Relaxed structures from a DFT study of the coincidence interface of tetragonal MoSi2(110) with Ti-terminated TiN(111)

They can include metastable forms and reference structures, such as a clean host or a free molecule. Learned potentials proposed many of the starting structures, and made any amorphous part.

A slab (Mo24N27Si48Ti36), relaxed in r2SCAN with the first 30 atoms held:
135
Lattice="9.0347 0 0 4.4959 7.8367 0 0 0 34.0402" pbc="T T F"
N 4.575 0.824 12.595
N 7.619 0.825 12.592
N 10.599 6.022 12.595
N 1.582 0.815 12.668
N 3.077 3.427 12.658
N 6.093 3.426 12.656
N 9.102 3.43 12.668
N 4.577 6.044 12.656
N 7.597 6.045 12.656
Ti 10.593 7.781 13.568
Ti 4.598 2.538 13.764
Ti 7.581 2.529 13.803
Ti 3.063 5.189 13.764
Ti 9.111 5.2 13.81
Ti 4.539 7.781 13.803
Ti 7.618 7.779 13.81
Ti 1.567 2.553 13.895
Ti 6.103 5.18 13.868
Si 3.794 1.313 16.015
Si 8.425 1.292 16.022
Si 6.064 2.585 16.04
Si 10.635 5.101 16.015
Si 3.833 6.437 16.04
Si 8.305 6.455 16.051
Mo 10.596 7.782 16.088
Mo 3.839 3.869 16.182
Mo 8.342 3.868 16.164
Mo 6.079 7.774 16.164
Si 6.068 5.16 16.342
Si 1.594 2.568 16.362
Ti 1.578 2.559 6.64
Ti 4.59 2.563 6.642
Ti 7.601 2.563 6.641
Ti 3.08 5.17 6.642
Ti 6.089 5.171 6.642
Ti 9.096 5.169 6.64
Ti 4.579 7.781 6.641
Ti 7.583 7.781 6.64
Ti 10.598 7.783 6.642
N 3.084 1.688 7.739
N 6.098 1.69 7.736
N 9.111 1.689 7.741
N 4.585 4.3 7.743
N 7.596 4.3 7.744
N 10.607 4.298 7.739
N 6.083 6.912 7.744
N 9.092 6.911 7.737
N 12.108 6.912 7.736
Ti 4.59 0.819 8.939
Ti 7.608 0.819 8.94
Ti 10.602 6.038 8.939
Ti 1.582 0.817 8.962
Ti 3.079 3.429 8.958
Ti 6.093 3.43 8.955
Ti 9.104 3.43 8.962
Ti 4.58 6.041 8.955
Ti 7.589 6.041 8.956
N 1.575 2.557 10.212
N 4.58 2.565 10.203
N 7.61 2.566 10.204
N 3.077 5.16 10.203
N 6.09 5.172 10.223
N 9.096 5.159 10.203
N 4.586 7.788 10.204
N 7.575 7.786 10.203
N 10.597 7.783 10.182
Ti 3.087 1.688 11.448
Ti 6.1 1.705 11.402
Ti 10.608 4.301 11.448
Ti 9.074 6.901 11.403
Ti 12.122 6.907 11.402
Ti 9.102 1.684 11.454
Ti 4.594 4.306 11.467
Ti 7.587 4.301 11.482
Ti 6.079 6.905 11.482
Si 7.218 0.593 18.316
Si 9.48 7.135 18.322
Si 2.709 0.594 18.368
Mo 4.967 1.898 18.359
Mo 9.467 1.895 18.402
Si 2.726 3.224 18.439
Si 7.223 3.21 18.369
Si 4.937 4.504 18.43
Si 9.471 4.518 18.368
Mo 7.228 5.831 18.399
Mo 11.726 5.827 18.359
Si 4.952 7.131 18.369
Si 3.853 1.252 20.639
Si 6.083 2.544 20.636
Mo 8.347 3.863 20.644
Si 10.611 5.182 20.639
Si 3.806 6.474 20.636
Mo 6.078 7.781 20.644
Mo 10.595 7.782 20.634
Si 8.356 1.252 20.655
Si 1.558 2.548 20.659
Mo 3.83 3.863 20.653
Si 6.1 5.178 20.659
Si 8.338 6.474 20.652
Si 2.701 0.593 22.91
Si 7.215 0.591 22.907
Mo 4.964 1.905 22.903
Mo 9.48 1.903 22.906
Si 2.709 3.214 22.917
Si 7.228 3.215 22.909
Si 4.95 4.512 22.917
Si 9.466 4.511 22.91
Mo 7.214 5.823 22.906
Mo 11.73 5.821 22.903
Si 4.958 7.133 22.909
Si 9.479 7.135 22.906
Si 3.853 1.26 25.192
Si 8.369 1.26 25.193
Si 1.557 2.547 25.194
Si 6.076 2.547 25.192
Mo 3.83 3.863 25.154
Mo 8.347 3.863 25.152
Si 6.102 5.179 25.195
Si 10.618 5.179 25.192
Si 3.806 6.466 25.192
Si 8.324 6.466 25.193
Mo 6.077 7.781 25.152
Mo 10.595 7.781 25.152
Mo 4.964 1.904 27.345
Mo 9.481 1.903 27.346
Mo 7.213 5.823 27.346
Mo 11.73 5.822 27.345
Si 2.678 0.58 27.427
Si 7.195 0.579 27.427
Si 2.732 3.228 27.427
Si 7.25 3.228 27.428
Si 4.926 4.498 27.428
Si 9.444 4.498 27.427
Si 4.981 7.146 27.428
Si 9.499 7.146 27.427

A slab (Mo24N27Si48Ti36, net moment 5.5 μB), relaxed in r2SCAN with the first 30 atoms held:
135
Lattice="9.0347 0 0 4.4959 7.8367 0 0 0 34.0402" pbc="T T F"
N 4.575 0.823 12.595
N 7.62 0.825 12.592
N 10.599 6.021 12.595
N 1.582 0.814 12.668
N 3.077 3.426 12.658
N 6.094 3.425 12.656
N 9.102 3.429 12.668
N 4.577 6.044 12.656
N 7.598 6.045 12.656
Ti 10.594 7.78 13.568
Ti 4.599 2.537 13.764
Ti 7.581 2.528 13.803
Ti 3.063 5.188 13.764
Ti 9.111 5.2 13.81
Ti 4.54 7.78 13.803
Ti 7.618 7.778 13.81
Ti 1.567 2.552 13.895
Ti 6.103 5.179 13.868
Si 3.794 1.313 16.015
Si 8.425 1.291 16.022
Si 6.064 2.585 16.04
Si 10.635 5.1 16.015
Si 3.833 6.436 16.04
Si 8.305 6.454 16.051
Mo 10.596 7.781 16.088
Mo 3.84 3.868 16.182
Mo 8.342 3.867 16.164
Mo 6.08 7.774 16.164
Si 6.069 5.159 16.342
Si 1.594 2.567 16.362
Ti 1.578 2.558 6.634
Ti 4.591 2.562 6.637
Ti 7.602 2.562 6.636
Ti 3.08 5.169 6.637
Ti 6.089 5.171 6.636
Ti 9.098 5.169 6.636
Ti 4.579 7.781 6.636
Ti 7.585 7.781 6.636
Ti 10.599 7.783 6.637
N 3.083 1.688 7.743
N 6.098 1.689 7.74
N 9.112 1.689 7.744
N 4.585 4.3 7.745
N 7.597 4.299 7.746
N 10.607 4.297 7.743
N 6.084 6.912 7.746
N 9.093 6.91 7.741
N 12.109 6.911 7.74
Ti 4.591 0.818 8.938
Ti 7.608 0.818 8.939
Ti 10.603 6.038 8.938
Ti 1.583 0.816 8.961
Ti 3.08 3.428 8.957
Ti 6.093 3.43 8.955
Ti 9.104 3.429 8.961
Ti 4.581 6.04 8.955
Ti 7.589 6.04 8.955
N 1.576 2.557 10.207
N 4.58 2.564 10.199
N 7.61 2.565 10.201
N 3.077 5.159 10.199
N 6.09 5.171 10.219
N 9.097 5.159 10.199
N 4.586 7.787 10.201
N 7.576 7.785 10.199
N 10.597 7.782 10.178
Ti 6.101 1.704 11.405
Ti 9.075 6.9 11.406
Ti 12.122 6.906 11.405
Ti 3.087 1.688 11.451
Ti 9.103 1.684 11.457
Ti 4.595 4.305 11.47
Ti 7.588 4.3 11.485
Ti 10.609 4.3 11.451
Ti 6.08 6.904 11.485
Si 7.219 0.592 18.317
Si 9.48 7.135 18.322
Si 2.71 0.593 18.368
Mo 4.968 1.898 18.359
Mo 9.467 1.894 18.402
Si 2.727 3.223 18.439
Si 7.223 3.209 18.37
Si 4.937 4.503 18.43
Si 9.472 4.517 18.368
Mo 7.229 5.831 18.399
Mo 11.727 5.827 18.359
Si 4.952 7.131 18.37
Si 3.853 1.251 20.639
Si 6.083 2.543 20.637
Mo 8.347 3.863 20.644
Si 10.611 5.181 20.639
Si 3.807 6.473 20.637
Mo 6.078 7.78 20.644
Mo 10.596 7.781 20.634
Si 8.356 1.251 20.655
Si 1.559 2.547 20.659
Mo 3.83 3.862 20.653
Si 6.101 5.178 20.66
Si 8.338 6.473 20.653
Si 2.701 0.592 22.91
Si 7.215 0.59 22.907
Mo 4.964 1.904 22.903
Mo 9.48 1.902 22.906
Si 2.709 3.213 22.917
Si 7.228 3.214 22.909
Si 4.951 4.511 22.918
Si 9.466 4.511 22.91
Mo 7.214 5.823 22.906
Mo 11.73 5.82 22.903
Si 4.958 7.133 22.909
Si 9.479 7.134 22.907
Si 3.853 1.259 25.192
Si 8.37 1.259 25.193
Si 1.557 2.546 25.195
Si 6.076 2.546 25.192
Mo 3.83 3.862 25.154
Mo 8.347 3.862 25.152
Si 6.102 5.178 25.195
Si 10.618 5.178 25.192
Si 3.806 6.465 25.192
Si 8.324 6.465 25.194
Mo 6.078 7.78 25.152
Mo 10.595 7.78 25.152
Mo 4.964 1.903 27.345
Mo 9.481 1.903 27.346
Mo 7.213 5.821 27.346
Mo 11.73 5.821 27.345
Si 2.678 0.579 27.427
Si 7.195 0.579 27.427
Si 2.733 3.227 27.428
Si 7.251 3.227 27.428
Si 4.926 4.497 27.428
Si 9.443 4.497 27.427
Si 4.981 7.145 27.428
Si 9.499 7.145 27.427

A slab (Mo24N27Si48Ti36), relaxed in r2SCAN with the first 30 atoms held:
135
Lattice="9.0347 0 0 4.4959 7.8367 0 0 0 34.208" pbc="T T F"
N 1.582 0.815 15.136
N 4.575 0.824 15.062
N 7.619 0.826 15.059
N 3.077 3.427 15.126
N 6.093 3.426 15.123
N 9.101 3.43 15.136
N 4.576 6.045 15.123
N 7.597 6.046 15.123
N 10.599 6.022 15.062
Ti 10.593 7.781 16.035
Ti 4.598 2.538 16.231
Ti 3.063 5.189 16.231
Ti 7.581 2.529 16.27
Ti 6.102 5.18 16.335
Ti 9.111 5.201 16.277
Ti 4.539 7.781 16.27
Ti 7.618 7.779 16.277
Ti 1.567 2.553 16.362
Si 3.794 1.314 18.482
Si 8.425 1.292 18.49
Si 6.063 2.586 18.507
Si 10.635 5.101 18.482
Si 3.833 6.437 18.507
Si 8.304 6.455 18.518
Mo 3.839 3.869 18.649
Mo 8.341 3.868 18.631
Mo 6.079 7.775 18.631
Mo 10.596 7.782 18.555
Si 1.594 2.568 18.83
Si 6.068 5.16 18.809
Si 1.861 2.877 5.868
Si 9.872 7.415 6.047
Mo 3.526 1.096 6.735
Si 4.613 5.837 6.83
Mo 6.394 4.089 6.855
Mo 10.836 5.302 6.881
Si 7.92 6.183 6.922
Mo 12.286 7.808 6.861
Si 1.09 0.818 6.952
Si 5.968 1.67 6.994
Si 3.761 3.619 7.041
Si 8.887 3.666 6.959
Ti 1.612 2.626 8.933
Ti 7.566 2.55 8.994
Ti 10.604 7.781 8.998
Ti 4.615 2.529 9.144
Ti 6.099 5.145 9.106
Ti 3.083 5.205 9.095
Ti 9.116 5.159 9.104
Ti 4.532 7.768 9.144
Ti 7.54 7.814 9.071
N 3.065 1.701 10.223
N 6.116 1.671 10.228
N 9.121 1.714 10.19
N 7.602 4.284 10.24
N 10.621 4.298 10.237
N 6.081 6.92 10.241
N 9.08 6.911 10.19
N 4.607 4.295 10.26
N 12.089 6.919 10.266
Ti 1.589 0.832 11.416
Ti 4.603 0.807 11.395
Ti 7.582 0.832 11.404
Ti 3.076 3.429 11.431
Ti 6.11 3.408 11.432
Ti 9.11 3.413 11.42
Ti 4.594 6.039 11.444
Ti 10.596 6.043 11.421
Ti 7.576 6.063 11.429
N 10.594 7.785 12.642
N 1.575 2.56 12.667
N 4.579 2.561 12.666
N 7.619 2.564 12.667
N 3.077 5.158 12.668
N 6.091 5.171 12.687
N 9.093 5.156 12.66
N 4.587 7.794 12.665
N 7.573 7.788 12.661
Ti 3.083 1.687 13.906
Ti 6.102 1.705 13.874
Ti 9.104 1.688 13.914
Ti 4.592 4.306 13.941
Ti 7.592 4.303 13.949
Ti 10.609 4.299 13.911
Ti 9.073 6.903 13.869
Ti 12.122 6.905 13.868
Ti 6.081 6.909 13.959
Si 2.71 0.595 20.836
Si 7.219 0.594 20.785
Mo 4.967 1.899 20.822
Si 7.222 3.21 20.838
Si 9.472 4.519 20.836
Mo 11.726 5.828 20.823
Si 4.951 7.131 20.838
Si 9.479 7.135 20.79
Mo 9.466 1.895 20.868
Si 2.725 3.224 20.907
Si 4.937 4.505 20.898
Mo 7.229 5.832 20.864
Si 8.352 1.25 23.121
Si 3.849 1.251 23.104
Si 6.086 2.546 23.102
Si 1.562 2.55 23.125
Mo 3.83 3.864 23.116
Mo 8.347 3.864 23.107
Si 6.097 5.177 23.126
Si 10.608 5.181 23.104
Si 3.81 6.476 23.101
Si 8.341 6.476 23.118
Mo 6.078 7.781 23.107
Mo 10.595 7.782 23.097
Si 2.693 0.589 25.394
Si 7.207 0.587 25.391
Mo 4.964 1.906 25.351
Mo 9.48 1.903 25.356
Si 2.717 3.219 25.401
Si 7.236 3.22 25.393
Si 4.942 4.508 25.402
Si 9.458 4.507 25.394
Mo 7.215 5.824 25.356
Mo 11.73 5.821 25.351
Si 4.967 7.138 25.393
Si 9.487 7.14 25.39
Mo 8.347 3.863 27.548
Mo 6.077 7.782 27.548
Mo 10.595 7.782 27.546
Si 3.868 1.269 27.625
Si 8.383 1.268 27.629
Si 1.542 2.539 27.632
Si 6.061 2.539 27.625
Mo 3.83 3.864 27.551
Si 6.117 5.188 27.632
Si 10.633 5.188 27.625
Si 3.792 6.458 27.625
Si 8.311 6.459 27.629
